Relaxed structures: Pnma CaTiO3(100) on Ia-3 Y2O3(110)

2 cells of CaTiO3(100) on 1 of Y2O3(110), with [01-1] along [1-1-1]; the film is strained by −1.3% and −1.8% in the plane and +1.2% along its normal. The learned potential PET-MAD placed the film on the substrate, for up to three pairs of terminations. DFT then relaxed up to 6 Å on each side of the interface, with the rest of the substrate held and the rest of the film rigid, and the same atoms of each slab alone.

The interface (28 Ca, 144 O, 28 Ti and 40 Y atoms), relaxed in r2SCAN+rVV10:
240
Lattice="9.167 0 0 -3.0557 8.6428 0 0 0 51.2" pbc="T T F"
O 5.155 0.825 6.837
Y 1.737 5.123 6.884
O 3.927 5.138 6.924
O 5.423 8.007 6.85
O -0.431 5.522 7.046
Y 4.38 2.929 7.085
Y -1.753 7.263 7.098
O 2.05 3.072 7.17
O 6.492 3.27 7.232
Y 7.308 1.183 7.258
Y 4.395 6.605 8.462
O -0.757 8.548 8.462
O 2.039 6.404 8.593
O -0.489 2.272 8.747
Y -1.496 4.283 8.713
Y 1.501 8.625 8.78
O 6.604 6.33 8.869
O 6.793 0.095 9.116
Y 1.686 2.013 9.065
O 4.019 2.173 9.108
O 6.594 3.25 10.527
O 4.067 5.609 10.506
Y -1.328 7.403 10.479
O -0.473 5.261 10.61
Y 7.82 1.367 10.69
Y 1.728 5.679 10.709
O 2.052 3.471 10.776
O 0.85 0.788 10.865
Y 4.398 3.394 10.93
O 0.835 7.836 10.852
O 3.917 8.638 12.239
Y 7.441 4.462 12.316
O -2.329 6.713 12.321
O 3.783 1.839 12.477
Y 1.528 2.161 12.559
O -0.727 2.482 12.64
Y 4.583 6.482 12.559
O 2.329 6.251 12.797
Y 1.726 8.502 12.802
O 5.25 4.326 12.878
Y 7.838 0.94 14.187
O 0.994 0.853 14.347
O 2.194 3.515 14.266
O -0.862 5.123 14.275
Y 4.385 2.96 14.43
Y -1.726 7.282 14.43
O 0.473 7.704 14.512
O 5.638 1.08 14.594
O 5.117 7.377 14.585
Y 1.329 5.542 14.673
O 5.385 4.231 15.982
O 8.173 2.119 16.063
Y 1.329 2.301 16.058
O 2.583 6.624 16.22
Y 4.583 0 16.301
Y -1.528 4.321 16.301
O 3.529 2.018 16.383
Y 4.782 6.342 16.544
O -2.061 6.524 16.539
O 0.727 4.412 16.62
Y 4.782 3.101 17.929
O 0.994 1.265 18.017
O 0.473 7.563 18.009
O 5.638 0.939 18.09
Y 7.838 1.361 18.172
Y 1.726 5.683 18.172
O 6.973 3.52 18.328
O 3.917 5.128 18.336
O 5.117 7.789 18.255
Y -1.726 7.703 18.416
O 0.842 4.32 19.705
Y 4.38 0.153 19.804
O 3.793 2.397 19.812
Y 1.53 2.162 20.017
O 6.844 6.161 19.974
Y 4.599 6.481 20.042
O 2.345 6.824 20.107
O 8.433 1.915 20.281
Y -1.325 4.172 20.256
O 2.182 0 20.385
Y 1.76 5.296 21.656
O 5.239 0.843 21.772
O 4.07 5.177 21.81
O 5.254 7.813 21.815
Y 4.39 2.981 21.96
O 2.109 3.089 22.005
O 6.587 3.392 22.014
Y -1.735 7.271 21.997
O -0.463 5.404 22.075
Y 7.456 1.203 22.227
O 2.093 6.51 23.418
O -0.737 8.597 23.415
O -0.393 2.377 23.512
Y 4.341 6.651 23.536
Y -1.452 4.291 23.632
Y 1.508 8.588 23.689
Y 1.707 1.955 23.791
O 6.533 6.156 23.964
O 6.808 0.088 24.136
O 3.959 2.271 24.144
O -1.36 4.296 25.931
O 4.391 6.477 25.862
O 1.473 2.333 26.004
O 1.517 8.586 25.965
Ca 6.682 6.318 26.265
Ca 3.773 2.086 26.434
Ca 3.73 8.577 26.396
O 8.071 1.723 26.749
O 1.853 5.944 26.78
O 5.285 4.243 26.939
O -0.904 8.542 26.953
Ti 0.669 1.078 27.078
Ti 6.883 3.178 27.059
Ti 3.654 5.376 27.082
Ti 0.713 7.446 27.106
Ca 0.608 4.146 27.199
O 5.908 8.054 27.93
O 5.603 1.848 27.964
O 2.934 3.731 28.011
O -0.594 6.18 27.998
O 0.973 1.896 28.646
O 7.552 3.744 28.621
O 4.033 6.189 28.63
O 1.355 8.065 28.661
Ca 5.196 4.157 29.449
Ca -0.909 8.495 29.482
O 6.947 0.154 29.642
Ti 5.265 0.984 29.601
O 0.856 4.504 29.57
Ti 5.244 7.481 29.575
Ti 2.213 3.141 29.679
Ti -0.892 5.335 29.662
O 3.456 1.692 29.795
O 6.49 6.004 29.806
Ca 8.29 2.059 30.03
Ca 2.209 6.415 30.037
O 5.859 2.377 30.79
O 3.303 4.177 30.812
O -0.271 6.699 30.813
O -2.821 8.513 30.785
O 1.274 2.376 31.292
O -1.292 4.179 31.287
O 4.316 6.674 31.291
O 1.745 8.501 31.295
Ca 3.717 2.07 32.172
Ca 6.772 6.391 32.172
O 8.03 1.686 32.316
O 1.918 6.007 32.316
Ti 0.632 0.948 32.428
Ti 6.741 3.108 32.429
Ti 3.688 5.269 32.428
Ti 0.63 7.429 32.429
O 2.401 0.209 32.538
O 5.457 4.53 32.538
Ca 0.6 4.147 32.683
Ca 3.656 8.469 32.683
O 5.601 2.023 33.583
O 3.045 3.831 33.584
O -0.511 6.345 33.583
O 6.101 8.153 33.584
O 1.018 2.027 34.023
O 7.627 3.831 34.025
O 4.074 6.348 34.023
O 1.516 8.153 34.025
Ca 5.184 4.147 34.926
Ca -0.927 8.469 34.926
O 6.985 0.209 35.071
O 0.873 4.531 35.071
Ti 5.215 0.946 35.183
Ti 2.159 3.108 35.181
Ti -0.897 5.268 35.183
Ti 5.215 7.429 35.181
O 3.446 1.684 35.292
O 6.501 6.006 35.292
Ca 8.3 2.069 35.438
Ca 2.189 6.39 35.438
O 5.858 2.386 36.335
O 3.3 4.191 36.337
O -0.253 6.708 36.335
O -2.812 8.512 36.337
O 1.274 2.383 36.779
O -1.285 4.191 36.78
O 4.33 6.705 36.779
O 1.771 8.512 36.78
Ca 3.717 2.07 37.68
Ca 6.772 6.391 37.68
O 8.03 1.686 37.824
O 1.918 6.007 37.824
Ti 0.632 0.948 37.936
Ti 6.741 3.108 37.937
Ti 3.688 5.269 37.936
Ti 0.63 7.429 37.937
O 2.401 0.209 38.046
O 5.457 4.53 38.046
Ca 0.6 4.147 38.191
Ca 3.656 8.469 38.191
O 5.601 2.023 39.091
O 3.045 3.831 39.093
O -0.511 6.345 39.091
O 6.101 8.153 39.093
O 0.999 2.033 39.535
O 7.643 3.815 39.536
O 4.055 6.354 39.535
O 1.532 8.137 39.536
Ca 5.159 4.112 40.381
Ca -0.952 8.433 40.381
O 6.987 0.212 40.604
O 0.876 4.534 40.604
Ti 5.18 0.877 40.712
Ti 2.106 3.054 40.71
Ti -0.931 5.199 40.712
Ti 5.162 7.375 40.71
O 3.458 1.703 40.787
O 6.513 6.024 40.787
Ca 8.303 2.073 40.976
Ca 2.192 6.395 40.976
O 5.934 2.415 41.806
O 3.304 4.272 41.809
O -0.177 6.736 41.806
O -2.807 8.594 41.809
O 1.351 2.377 42.286
O -1.318 4.264 42.285
O 4.407 6.699 42.286
O 1.738 8.586 42.285
Ca 3.619 1.937 43.227
Ca 6.675 6.259 43.227
Ti 0.543 0.7 43.452
Ti 6.539 2.94 43.451
Ti 3.598 5.021 43.452
Ti 0.427 7.261 43.451
O 8.285 2.049 43.651
Ca 0.553 4.081 43.671
O 2.174 6.37 43.651
Ca 3.609 8.402 43.671
O 2.364 0.155 43.787
O 5.419 4.476 43.787
O 5.657 1.73 44.362
O 2.748 3.789 44.363
O -0.455 6.051 44.362
O 5.804 8.111 44.363

The strained slab of Pnma CaTiO3(100) alone (28 Ca, 84 O and 28 Ti atoms), relaxed in r2SCAN+rVV10:
140
Lattice="9.167 0 0 -3.0557 8.6428 0 0 0 32" pbc="T T F"
O 4.766 0.14 6.818
O 1.549 2.415 6.819
O -1.345 4.461 6.818
O 4.604 6.737 6.819
O 8.047 1.71 7.395
O 1.935 6.032 7.395
Ca 3.744 2.108 7.508
Ca 6.8 6.428 7.508
O 5.208 4.177 7.561
O -0.904 8.498 7.56
Ti 0.704 1.183 7.731
Ti 6.942 3.255 7.731
Ti 3.76 5.505 7.731
Ti 0.83 7.576 7.731
Ca 0.681 4.257 7.972
Ca 3.736 8.579 7.972
O 5.623 1.937 8.887
O 2.957 3.822 8.887
O -0.488 6.258 8.887
O 6.013 8.144 8.887
O 0.997 1.939 9.371
O 7.557 3.782 9.371
O 4.052 6.261 9.371
O 1.445 8.104 9.371
Ca 5.17 4.123 10.18
Ca -0.941 8.444 10.181
O 6.961 0.175 10.405
O 0.85 4.497 10.405
Ti 5.238 1.005 10.475
Ti 2.207 3.15 10.474
Ti -0.873 5.327 10.475
Ti 5.263 7.471 10.474
O 3.427 1.659 10.573
O 6.482 5.98 10.573
Ca 8.316 2.092 10.806
Ca 2.205 6.414 10.806
O 5.831 2.392 11.633
O 3.318 4.17 11.633
O -0.28 6.714 11.633
O -2.793 8.492 11.633
O 1.263 2.373 12.099
O -1.29 4.178 12.099
O 4.319 6.695 12.099
O 1.765 8.499 12.099
Ca 3.72 2.073 12.987
Ca 6.775 6.394 12.987
O 8.033 1.688 13.131
O 1.921 6.01 13.131
Ti 0.635 0.951 13.244
Ti 6.744 3.111 13.245
Ti 3.69 5.272 13.244
Ti 0.633 7.432 13.245
O 2.404 0.212 13.354
O 5.46 4.533 13.354
Ca 0.603 4.15 13.499
Ca 3.659 8.472 13.499
O 5.604 2.026 14.399
O 3.048 3.834 14.4
O -0.508 6.348 14.399
O 6.104 8.156 14.4
O 1.021 2.03 14.839
O 7.63 3.834 14.841
O 4.077 6.351 14.839
O 1.519 8.156 14.841
Ca 5.187 4.15 15.742
Ca -0.924 8.471 15.742
O 6.988 0.212 15.887
O 0.876 4.533 15.887
Ti 5.217 0.949 15.999
Ti 2.162 3.111 15.996
Ti -0.894 5.271 15.999
Ti 5.218 7.432 15.996
O 3.449 1.687 16.108
O 6.504 6.008 16.108
Ca 8.303 2.071 16.254
Ca 2.192 6.393 16.254
O 5.861 2.389 17.151
O 3.303 4.194 17.153
O -0.25 6.71 17.151
O -2.809 8.515 17.153
O 1.277 2.386 17.595
O -1.282 4.194 17.596
O 4.333 6.708 17.595
O 1.774 8.515 17.596
Ca 3.72 2.073 18.495
Ca 6.775 6.394 18.495
O 8.033 1.688 18.639
O 1.921 6.01 18.639
Ti 0.635 0.951 18.752
Ti 6.744 3.111 18.753
Ti 3.69 5.272 18.752
Ti 0.633 7.432 18.753
O 2.404 0.212 18.862
O 5.46 4.533 18.862
Ca 0.603 4.15 19.007
Ca 3.659 8.472 19.007
O 5.604 2.026 19.907
O 3.048 3.834 19.908
O -0.508 6.348 19.907
O 6.104 8.156 19.908
O 1.002 2.035 20.351
O 7.646 3.818 20.352
O 4.058 6.357 20.351
O 1.535 8.139 20.352
Ca 5.162 4.114 21.197
Ca -0.949 8.436 21.197
O 6.99 0.215 21.419
O 0.879 4.537 21.419
Ti 5.183 0.88 21.528
Ti 2.109 3.056 21.526
Ti -0.928 5.202 21.528
Ti 5.165 7.378 21.526
O 3.461 1.706 21.603
O 6.516 6.027 21.603
Ca 8.306 2.076 21.792
Ca 2.195 6.398 21.792
O 5.937 2.418 22.622
O 3.307 4.275 22.625
O -0.174 6.739 22.622
O -2.804 8.596 22.625
O 1.354 2.38 23.101
O -1.315 4.267 23.101
O 4.41 6.702 23.101
O 1.741 8.588 23.101
Ca 3.622 1.94 24.043
Ca 6.678 6.261 24.043
Ti 0.546 0.703 24.268
Ti 6.542 2.943 24.266
Ti 3.601 5.024 24.268
Ti 0.43 7.264 24.266
O 8.288 2.052 24.467
Ca 0.556 4.084 24.487
O 2.176 6.373 24.467
Ca 3.612 8.405 24.487
O 2.367 0.158 24.602
O 5.422 4.479 24.602
O 5.66 1.733 25.178
O 2.751 3.792 25.179
O -0.452 6.054 25.178
O 5.807 8.114 25.179

The interface (28 Ca, 144 O, 28 Ti and 40 Y atoms), relaxed in r2SCAN+rVV10:
240
Lattice="9.167 0 0 -3.0557 8.6428 0 0 0 51.2" pbc="T T F"
O 3.828 2.338 6.848
O 0.858 4.26 6.784
Y 4.315 0.217 6.974
O 6.652 5.924 7.003
O 2.449 6.985 7.045
Y 1.542 2.227 7.153
Y 4.61 6.529 7.18
Y -1.24 4.171 7.327
O 2.268 0.02 7.392
O -0.659 1.963 7.355
Y 1.724 5.346 8.494
O 5.252 7.834 8.729
O 5.252 0.819 8.793
O 4.039 5.229 8.771
Y -1.715 7.266 8.804
Y 4.409 2.998 8.883
O 6.603 3.384 9.025
O -0.465 5.402 9.027
Y 7.477 1.26 9.131
O 2.087 3.108 9.07
O -0.732 8.544 10.44
O 2.057 6.441 10.515
Y 4.379 6.633 10.561
O -0.462 2.312 10.707
Y 4.58 0.002 10.793
Y -1.515 4.332 10.779
O 6.586 6.342 10.842
Y 1.736 2.026 11.01
O 4.054 2.213 11.011
O 6.852 0.077 11.103
Y -1.329 7.422 12.4
O 6.584 3.242 12.48
O 4.05 5.587 12.488
Y 7.838 1.361 12.644
O -0.473 5.26 12.561
Y 1.726 5.683 12.644
O 2.061 3.468 12.726
O 0.862 0.806 12.807
O 0.861 7.841 12.799
Y 4.385 3.381 12.887
O 3.917 8.638 14.196
Y 7.441 4.462 14.272
O -2.329 6.713 14.277
O 3.783 1.839 14.433
Y 1.528 2.161 14.515
Y 4.583 6.482 14.515
O -0.727 2.482 14.596
O 5.25 4.326 14.834
O 2.329 6.251 14.753
Y 1.726 8.502 14.758
Y 7.838 0.94 16.143
O 2.194 3.515 16.222
O -0.862 5.123 16.231
O 0.994 0.853 16.303
Y 4.385 2.96 16.386
Y -1.726 7.282 16.386
O 5.638 1.08 16.55
O 5.117 7.377 16.541
O 0.473 7.704 16.469
Y 1.329 5.542 16.629
O 5.385 4.231 17.938
O 8.173 2.119 18.019
Y 1.329 2.301 18.014
O 2.583 6.624 18.176
Y 4.583 0 18.257
O 3.529 2.018 18.339
Y -1.528 4.321 18.257
Y 4.782 6.342 18.5
O -2.061 6.524 18.495
O 0.727 4.412 18.576
Y 4.783 3.107 19.889
O 5.641 0.938 20.048
O 1.007 1.265 19.974
O 0.458 7.542 19.952
Y 7.841 1.36 20.099
Y 1.734 5.673 20.134
O 5.112 7.794 20.213
O 6.986 3.531 20.285
O 3.922 5.142 20.299
Y -1.75 7.715 20.325
Y 4.367 0.126 21.742
O 3.726 2.361 21.701
O 0.893 4.294 21.74
O 6.81 6.183 21.91
Y 1.522 2.153 22.053
Y 4.537 6.453 22.081
O 2.307 6.806 22.081
O 8.467 1.867 22.195
O 2.185 0.005 22.325
Y -1.345 4.184 22.278
O 3.941 5.043 23.566
Y 1.745 5.201 23.614
O 5.188 0.769 23.674
O 6.569 3.241 23.709
Y -1.727 7.288 23.706
Y 4.416 2.949 23.763
Y 7.253 1.144 23.865
O -0.499 5.512 24.049
O 5.308 7.78 24.015
O 2.061 2.965 24.182
O 1.593 5.423 25.914
O -1.528 7.486 25.962
O 7.429 1.106 26.07
O 4.587 3.01 26.062
Ca -0.614 5.448 26.336
Ca 5.372 7.676 26.435
Ca 2.313 3.261 26.459
O 7.201 3.716 26.779
O 1.067 7.999 26.79
O 0.772 1.14 27.018
O 3.942 5.499 27.003
Ti 5.397 4.275 27.076
Ti 2.3 6.554 27.132
Ti -0.709 8.627 27.141
Ca 5.392 1.17 27.201
Ti 8.353 2.245 27.162
O 0.485 3.557 27.992
O 6.23 5.956 28.042
O 3.554 7.857 28.032
O 3.126 1.609 28.056
O 7.694 1.66 28.713
O 5.089 3.47 28.666
O 1.644 5.944 28.679
O -1.043 7.834 28.7
Ca 0.865 1.205 29.534
Ca 3.939 5.528 29.504
O 5.204 0.876 29.615
Ti -2.245 6.533 29.632
Ti 6.941 0.059 29.725
Ti 3.851 2.247 29.715
Ti 0.797 4.399 29.654
O -0.881 5.222 29.711
O 2.613 3.69 29.836
O 5.662 8.015 29.848
Ca 6.917 3.335 30.083
Ca 0.798 7.604 30.082
O 0.209 3.002 30.842
O 2.768 1.209 30.865
O 5.822 5.511 30.852
O 3.269 7.322 30.854
O 7.347 1.195 31.343
O 4.794 3.007 31.334
O 1.265 5.523 31.338
O -1.313 7.359 31.351
Ca 2.345 3.313 32.222
Ca 5.401 7.634 32.222
O 7.201 3.696 32.366
O 1.09 8.017 32.366
Ti 2.375 0.115 32.48
Ti -0.681 2.274 32.479
Ti 5.431 4.437 32.48
Ti 2.375 6.595 32.479
O 0.606 0.852 32.589
O 3.661 5.174 32.589
Ca 5.459 1.237 32.734
Ca -0.652 5.559 32.734
O 3.017 1.552 33.634
O 0.461 3.358 33.635
O 6.073 5.874 33.634
O 3.517 7.68 33.635
O 7.598 1.55 34.074
O 5.044 3.36 34.076
O 1.486 5.871 34.074
O -1.067 7.682 34.076
Ca 0.876 1.237 34.977
Ca 3.932 5.558 34.977
O 5.189 0.852 35.122
O -0.922 5.173 35.122
Ti 6.959 0.114 35.231
Ti 3.904 2.275 35.233
Ti 0.848 4.435 35.231
Ti -2.207 6.597 35.233
O 2.619 3.697 35.342
O 5.675 8.018 35.342
Ca 6.93 3.313 35.489
Ca 0.819 7.635 35.489
O 2.761 1.188 36.386
O 0.207 2.999 36.388
O 5.817 5.51 36.386
O 3.262 7.32 36.388
O 7.347 1.189 36.83
O 4.79 3 36.831
O 1.236 5.511 36.83
O -1.321 7.321 36.831
Ca 2.345 3.313 37.73
Ca 5.401 7.634 37.73
O 7.201 3.696 37.874
O 1.09 8.017 37.874
Ti 2.375 0.115 37.988
Ti -0.681 2.274 37.987
Ti 5.431 4.437 37.988
Ti 2.375 6.595 37.987
O 0.606 0.852 38.097
O 3.661 5.174 38.097
Ca 5.459 1.237 38.242
Ca -0.652 5.559 38.242
O 3.017 1.552 39.142
O 0.461 3.358 39.143
O 6.073 5.874 39.142
O 3.517 7.68 39.143
O 7.586 1.566 39.586
O 5.064 3.35 39.586
O 1.475 5.887 39.586
O -1.047 7.672 39.586
Ca 0.901 1.272 40.432
Ca 3.957 5.594 40.432
O 5.187 0.849 40.654
O -0.924 5.17 40.654
Ti 6.993 0.182 40.761
Ti 3.958 2.33 40.763
O 2.605 3.679 40.838
Ti 0.881 4.503 40.761
Ti -2.154 6.652 40.763
O 5.661 8.001 40.838
Ca 6.927 3.309 41.027
Ca 0.815 7.63 41.027
O 2.759 1.107 41.856
O 0.132 2.968 41.86
O 5.815 5.428 41.856
O 3.187 7.289 41.86
O 7.379 1.119 42.336
O 4.71 3.007 42.336
O 1.267 5.441 42.336
O -1.401 7.328 42.336
Ca 2.438 3.449 43.277
Ca 5.494 7.77 43.277
Ti 2.466 0.362 43.501
Ti -0.476 2.441 43.502
Ti 5.521 4.684 43.501
Ti 2.579 6.762 43.502
Ca 5.507 1.304 43.722
O 6.944 3.334 43.702
Ca -0.605 5.625 43.722
O 0.832 7.656 43.702
O 0.644 0.906 43.837
O 3.7 5.227 43.837
O 3.313 1.597 44.412
O 0.402 3.653 44.414
O 6.368 5.918 44.412
O 3.457 7.974 44.414
